Relaxed structures from a DFT study of SO2 adsorbed on Si0.5Ge0.5(100)-(2×1), with one H on each dimer atom

They can include metastable forms and reference structures, such as a clean host or a free molecule. Learned potentials proposed many of the starting structures, and made any amorphous part.

A slab (Ge28H24O2SSi28), relaxed in r2SCAN+rVV10 with the first 32 atoms held:
83
Lattice="11.0667 0 0 0 11.0667 0 0 0 28" pbc="T T F"
H 3.598 0.842 5.015
H 9.121 0.841 5.006
H 4.704 1.916 5.021
H 10.257 1.954 5.036
H 0.807 3.582 5.037
H 6.372 3.599 5.017
H 1.93 4.685 5.029
H 7.483 4.721 5.046
H 9.133 6.326 5.044
H 3.584 6.371 5
H 4.724 7.489 5.036
H 10.237 7.505 5.044
H 0.831 9.102 5.049
H 6.342 9.119 5.042
H 1.928 10.234 5.017
H 7.467 10.225 5.018
Ge 2.767 0 5.959
Ge 8.3 0 5.959
Si 0 2.767 5.959
Ge 5.533 2.767 5.959
Ge 2.767 5.533 5.959
Si 8.3 5.533 5.959
Si 0 8.3 5.959
Si 5.533 8.3 5.959
Si 1.383 1.383 7.343
Ge 6.917 1.383 7.343
Si 4.15 4.15 7.343
Ge 9.683 4.15 7.343
Si 1.383 6.917 7.343
Si 6.917 6.917 7.343
Ge 4.15 9.683 7.343
Ge 9.683 9.683 7.343
Si 2.725 2.805 8.674
Si 0.05 5.513 8.703
Ge 5.534 5.535 8.721
Ge 2.755 8.279 8.742
Si 8.257 8.303 8.688
Si 5.55 11.044 8.715
Ge 11.064 0.046 8.761
Ge 8.332 2.741 8.787
Ge 4.117 1.381 9.985
Ge 9.661 6.897 9.986
Si 1.368 4.128 10.131
Si 6.935 4.166 10.059
Si 1.398 9.703 10.056
Si 9.712 1.397 10.229
Ge 4.169 6.926 10.222
Ge 6.902 9.661 10.171
Ge 5.537 2.774 11.358
Si 8.275 5.547 11.364
Ge 11.049 8.328 11.357
Si 2.769 11.056 11.361
Si 0.035 2.766 11.573
Ge 2.737 5.493 11.605
Ge 8.335 11.055 11.633
Si 5.542 8.304 11.657
Si 1.455 1.295 12.815
Ge 9.633 4.234 12.846
Ge 6.823 1.433 12.926
Ge 4.229 4.078 12.937
Si 6.993 6.838 12.865
Ge 1.282 6.976 12.913
Si 9.773 9.604 12.909
Si 4.09 9.783 12.852
Si 4.987 0.477 14.122
Ge 3.251 2.191 14.137
Si 6.074 5.058 14.11
Si 10.529 6.044 14.129
Ge 8.809 7.777 14.131
Ge 2.239 8.89 14.085
Si 0.491 10.607 14.062
Ge 7.783 3.309 14.15
O 5.562 8.328 15.428
H 5.335 0.11 15.521
H 5.729 5.421 15.515
H 10.884 5.645 15.523
H 0.161 11.004 15.463
H 2.82 2.542 15.57
H 8.19 2.967 15.593
H 8.418 8.145 15.568
H 2.63 8.548 15.55
S 4.778 8.127 16.626
O 4.78 9.171 17.615

A slab (Ge28H24O2SSi28), relaxed in r2SCAN+rVV10 with the first 32 atoms held:
83
Lattice="11.0667 0 0 0 11.0667 0 0 0 28" pbc="T T F"
H 3.598 0.842 5.015
H 9.121 0.841 5.006
H 4.704 1.916 5.021
H 10.257 1.954 5.036
H 0.807 3.582 5.037
H 6.372 3.599 5.017
H 1.93 4.685 5.029
H 7.483 4.721 5.046
H 9.133 6.326 5.044
H 3.584 6.371 5
H 4.724 7.489 5.036
H 10.237 7.505 5.044
H 0.831 9.102 5.049
H 6.342 9.119 5.042
H 1.928 10.234 5.017
H 7.467 10.225 5.018
Ge 2.767 0 5.959
Ge 8.3 0 5.959
Si 0 2.767 5.959
Ge 5.533 2.767 5.959
Ge 2.767 5.533 5.959
Si 8.3 5.533 5.959
Si 0 8.3 5.959
Si 5.533 8.3 5.959
Si 1.383 1.383 7.343
Ge 6.917 1.383 7.343
Si 4.15 4.15 7.343
Ge 9.683 4.15 7.343
Si 1.383 6.917 7.343
Si 6.917 6.917 7.343
Ge 4.15 9.683 7.343
Ge 9.683 9.683 7.343
Si 2.724 2.807 8.675
Si 0.051 5.512 8.703
Ge 5.533 5.534 8.721
Ge 2.753 8.278 8.742
Si 8.258 8.303 8.688
Si 5.549 11.047 8.714
Ge 11.063 0.046 8.76
Ge 8.332 2.741 8.786
Ge 4.12 1.386 9.985
Ge 9.665 6.899 9.984
Si 1.37 4.13 10.136
Si 6.932 4.162 10.06
Si 1.395 9.702 10.055
Si 9.715 1.4 10.229
Ge 4.159 6.917 10.223
Ge 6.905 9.666 10.168
Ge 5.53 2.781 11.368
Si 8.279 5.544 11.354
Ge 11.051 8.325 11.36
Si 2.766 11.06 11.354
Si 0.038 2.768 11.578
Ge 2.733 5.488 11.624
Si 5.538 8.302 11.638
Ge 8.336 11.062 11.632
Si 1.462 1.296 12.82
Ge 9.632 4.239 12.848
Si 6.988 6.835 12.842
Si 4.09 9.782 12.832
Ge 6.827 1.44 12.928
Ge 1.279 6.978 12.927
Si 9.773 9.609 12.905
Ge 4.229 4.078 12.962
Si 4.995 0.461 14.112
Si 6.073 5.075 14.12
Si 10.511 6.056 14.133
Ge 8.79 7.788 14.116
Ge 2.248 8.893 14.085
Si 0.495 10.606 14.061
Ge 3.259 2.181 14.153
Ge 7.781 3.322 14.154
H 5.348 0.037 15.498
H 5.758 5.486 15.516
H 10.831 5.662 15.535
H 8.365 8.16 15.544
H 0.165 11.002 15.462
H 2.829 2.505 15.59
H 8.194 2.977 15.595
H 2.637 8.558 15.55
O 2.76 5.523 15.672
S 2.764 6.41 16.811
O 4.018 6.676 17.463

A slab (Ge28H24O2SSi28), relaxed in r2SCAN+rVV10 with the first 32 atoms held:
83
Lattice="11.0667 0 0 0 11.0667 0 0 0 28" pbc="T T F"
H 3.598 0.842 5.015
H 9.121 0.841 5.006
H 4.704 1.916 5.021
H 10.257 1.954 5.036
H 0.807 3.582 5.037
H 6.372 3.599 5.017
H 1.93 4.685 5.029
H 7.483 4.721 5.046
H 9.133 6.326 5.044
H 3.584 6.371 5
H 4.724 7.489 5.036
H 10.237 7.505 5.044
H 0.831 9.102 5.049
H 6.342 9.119 5.042
H 1.928 10.234 5.017
H 7.467 10.225 5.018
Ge 2.767 0 5.959
Ge 8.3 0 5.959
Si 0 2.767 5.959
Ge 5.533 2.767 5.959
Ge 2.767 5.533 5.959
Si 8.3 5.533 5.959
Si 0 8.3 5.959
Si 5.533 8.3 5.959
Si 1.383 1.383 7.343
Ge 6.917 1.383 7.343
Si 4.15 4.15 7.343
Ge 9.683 4.15 7.343
Si 1.383 6.917 7.343
Si 6.917 6.917 7.343
Ge 4.15 9.683 7.343
Ge 9.683 9.683 7.343
Si 2.724 2.807 8.675
Si 0.05 5.513 8.704
Ge 5.532 5.534 8.721
Ge 2.753 8.278 8.741
Si 8.259 8.302 8.689
Si 5.55 11.046 8.715
Ge 11.065 0.045 8.76
Ge 8.332 2.741 8.786
Ge 4.118 1.383 9.985
Ge 9.666 6.901 9.987
Si 1.37 4.13 10.137
Si 6.934 4.164 10.058
Si 1.393 9.7 10.056
Si 9.716 1.399 10.227
Ge 4.159 6.917 10.222
Ge 6.906 9.665 10.17
Ge 5.536 2.775 11.363
Si 8.28 5.543 11.355
Ge 11.058 8.319 11.366
Si 2.77 11.054 11.354
Si 0.035 2.769 11.579
Ge 2.724 5.497 11.624
Si 5.535 8.302 11.639
Ge 8.344 11.057 11.632
Si 1.449 1.282 12.817
Si 6.989 6.837 12.841
Si 4.078 9.767 12.837
Ge 6.837 1.438 12.926
Ge 4.232 4.086 12.947
Ge 9.634 4.243 12.85
Ge 1.283 6.986 12.943
Si 9.782 9.607 12.907
Si 5.009 0.443 14.101
Ge 3.275 2.163 14.108
Si 6.078 5.072 14.114
Si 10.515 6.055 14.142
Ge 8.793 7.786 14.115
Ge 2.264 8.875 14.133
Si 0.508 10.588 14.073
Ge 7.786 3.32 14.156
H 5.346 0.046 15.499
H 5.753 5.482 15.511
H 10.825 5.661 15.543
H 8.363 8.161 15.541
H 0.161 11.01 15.463
H 2.858 2.499 15.564
H 8.193 2.975 15.598
H 2.665 8.553 15.579
O 2.749 5.542 15.675
S 2.724 4.661 16.819
O 1.459 4.402 17.453

A slab (Ge28H24O2SSi28), relaxed in r2SCAN+rVV10 with the first 32 atoms held:
83
Lattice="11.0667 0 0 0 11.0667 0 0 0 28" pbc="T T F"
H 3.598 0.842 5.015
H 9.121 0.841 5.006
H 4.704 1.916 5.021
H 10.257 1.954 5.036
H 0.807 3.582 5.037
H 6.372 3.599 5.017
H 1.93 4.685 5.029
H 7.483 4.721 5.046
H 9.133 6.326 5.044
H 3.584 6.371 5
H 4.724 7.489 5.036
H 10.237 7.505 5.044
H 0.831 9.102 5.049
H 6.342 9.119 5.042
H 1.928 10.234 5.017
H 7.467 10.225 5.018
Ge 2.767 0 5.959
Ge 8.3 0 5.959
Si 0 2.767 5.959
Ge 5.533 2.767 5.959
Ge 2.767 5.533 5.959
Si 8.3 5.533 5.959
Si 0 8.3 5.959
Si 5.533 8.3 5.959
Si 1.383 1.383 7.343
Ge 6.917 1.383 7.343
Si 4.15 4.15 7.343
Ge 9.683 4.15 7.343
Si 1.383 6.917 7.343
Si 6.917 6.917 7.343
Ge 4.15 9.683 7.343
Ge 9.683 9.683 7.343
Si 2.724 2.806 8.675
Si 0.05 5.51 8.703
Ge 5.533 5.534 8.721
Ge 2.752 8.28 8.742
Si 8.258 8.303 8.687
Si 5.549 11.047 8.714
Ge 11.064 0.046 8.761
Ge 8.334 2.74 8.787
Ge 4.115 1.381 9.987
Ge 9.666 6.9 9.983
Si 1.364 4.122 10.136
Si 6.935 4.164 10.059
Si 1.397 9.705 10.057
Si 9.72 1.402 10.231
Ge 4.16 6.919 10.22
Ge 6.907 9.668 10.167
Ge 5.534 2.777 11.361
Si 8.279 5.546 11.356
Ge 11.053 8.325 11.357
Si 2.762 11.062 11.364
Si 0.041 2.76 11.593
Ge 2.724 5.488 11.61
Si 5.535 8.31 11.635
Ge 8.349 11.057 11.632
Si 1.458 1.285 12.846
Si 6.987 6.848 12.836
Si 4.081 9.773 12.834
Ge 6.824 1.423 12.924
Ge 4.216 4.071 12.943
Ge 9.641 4.245 12.855
Ge 1.284 6.984 12.92
Si 9.787 9.609 12.909
Si 4.994 0.451 14.111
Ge 7.753 3.342 14.113
Si 6.045 5.093 14.098
Si 10.517 6.067 14.134
Ge 8.792 7.793 14.114
Ge 2.269 8.866 14.116
Si 0.515 10.577 14.082
Ge 3.264 2.174 14.157
H 5.36 0.036 15.497
H 5.72 5.489 15.5
H 10.851 5.697 15.539
H 8.366 8.164 15.542
H 0.17 10.943 15.481
H 2.877 2.519 15.6
O 0.015 2.773 15.62
H 8.159 3.014 15.58
H 2.672 8.516 15.558
S 10.213 2.747 16.775
O 9.904 1.469 17.363
